Relaxed structures from a DFT study of one Pd atom on free-standing pristine graphene, at 4% biaxial tension

They can include metastable forms and reference structures, such as a clean host or a free molecule. Learned potentials proposed many of the starting structures, and made any amorphous part.

A slab (C72Pd), relaxed in r2SCAN+rVV10:
73
Lattice="15.3176 0 0 -7.6588 13.2655 0 0 0 14" pbc="T T F"
C 1.292 0.759 5.967
C 3.841 0.754 5.968
C 6.391 0.752 5.971
C 8.941 0.752 5.974
C 11.492 0.754 5.98
C 14.046 0.774 5.995
C 0.009 1.499 5.967
C 2.564 1.493 5.962
C 5.115 1.49 5.969
C 7.667 1.489 5.972
C 10.219 1.49 5.975
C 12.769 1.497 5.981
C 0.009 2.968 5.962
C 2.563 2.967 5.961
C 5.115 2.964 5.967
C 7.667 2.963 5.971
C 10.219 2.964 5.973
C 12.77 2.969 5.972
C -1.27 3.704 5.967
C 1.286 3.704 5.961
C 3.838 3.701 5.964
C 6.39 3.7 5.969
C 8.943 3.7 5.972
C 11.494 3.703 5.971
C -1.269 5.176 5.967
C 1.284 5.176 5.964
C 3.837 5.174 5.965
C 6.39 5.173 5.968
C 8.943 5.173 5.971
C 11.495 5.175 5.971
C -2.546 5.912 5.97
C 0.007 5.913 5.966
C 2.56 5.911 5.965
C 5.113 5.91 5.966
C 7.666 5.909 5.97
C 10.219 5.91 5.971
C -2.546 7.385 5.971
C 0.007 7.385 5.968
C 2.559 7.384 5.966
C 5.111 7.381 5.965
C 7.667 7.381 5.971
C 10.221 7.382 5.973
C -3.822 8.121 5.973
C -1.269 8.122 5.971
C 1.282 8.121 5.968
C 3.835 8.119 5.965
C 6.388 8.117 5.967
C 8.944 8.116 5.975
C -3.822 9.596 5.975
C -1.27 9.596 5.972
C 1.282 9.595 5.971
C 3.834 9.592 5.967
C 6.388 9.586 5.972
C 8.946 9.588 5.983
C -5.095 10.331 5.98
C -2.544 10.333 5.973
C 0.006 10.333 5.972
C 2.556 10.331 5.972
C 5.106 10.326 5.972
C 7.669 10.312 5.997
C -5.09 11.808 5.981
C -2.542 11.807 5.972
C 0.006 11.806 5.972
C 2.554 11.805 5.976
C 5.093 11.799 5.998
C 7.679 11.799 6.045
C -3.816 12.545 5.973
C -1.268 12.544 5.972
C 1.281 12.544 5.974
C 3.828 12.543 5.983
C -6.355 12.552 5.995
C 6.377 12.551 6.046
Pd 7.032 12.173 8.039

A slab (C72Pd), relaxed in r2SCAN+rVV10:
73
Lattice="15.3176 0 0 -7.6588 13.2655 0 0 0 14" pbc="T T F"
C 1.292 0.714 5.995
C 3.833 0.726 5.963
C 6.383 0.726 5.963
C 8.933 0.726 5.963
C 11.482 0.726 5.963
C 14.023 0.713 5.996
C -0.001 1.449 6.046
C 2.561 1.461 5.968
C 5.109 1.464 5.961
C 7.657 1.464 5.963
C 10.206 1.464 5.961
C 12.754 1.461 5.969
C 2.561 2.941 5.969
C 5.109 2.938 5.961
C 7.658 2.938 5.963
C 10.207 2.938 5.961
C 12.754 2.941 5.969
C -0.001 2.952 6.046
C -1.295 3.688 5.996
C 1.292 3.688 5.996
C 3.833 3.676 5.963
C 6.382 3.675 5.963
C 8.932 3.675 5.963
C 11.482 3.676 5.963
C 6.382 5.15 5.965
C 8.933 5.15 5.965
C -1.283 5.156 5.981
C 1.281 5.156 5.981
C 3.832 5.152 5.968
C 11.484 5.151 5.968
C -2.559 5.89 5.973
C -0.001 5.89 5.979
C 2.556 5.891 5.973
C 5.106 5.887 5.967
C 7.657 5.887 5.966
C 10.208 5.887 5.967
C -2.556 7.362 5.971
C -0.001 7.36 5.973
C 2.554 7.362 5.971
C 5.106 7.361 5.969
C 7.658 7.36 5.969
C 10.21 7.36 5.969
C -3.832 8.097 5.97
C -1.279 8.098 5.971
C 1.276 8.098 5.972
C 3.829 8.097 5.97
C 6.381 8.097 5.97
C 8.933 8.097 5.97
C -3.83 9.57 5.97
C -1.277 9.57 5.97
C 1.275 9.57 5.97
C 3.827 9.57 5.97
C 6.38 9.569 5.972
C 8.935 9.569 5.971
C -5.106 10.305 5.971
C -2.554 10.307 5.969
C -0.001 10.307 5.969
C 2.551 10.307 5.969
C 5.103 10.305 5.971
C 7.657 10.307 5.973
C -5.102 11.777 5.972
C -2.552 11.78 5.967
C -0.001 11.781 5.966
C 2.55 11.78 5.968
C 5.1 11.777 5.973
C 7.658 11.777 5.979
C -6.378 12.511 5.981
C -3.828 12.516 5.968
C -1.277 12.517 5.965
C 1.274 12.517 5.965
C 3.825 12.516 5.968
C 6.375 12.511 5.981
Pd -0.001 2.207 8.039
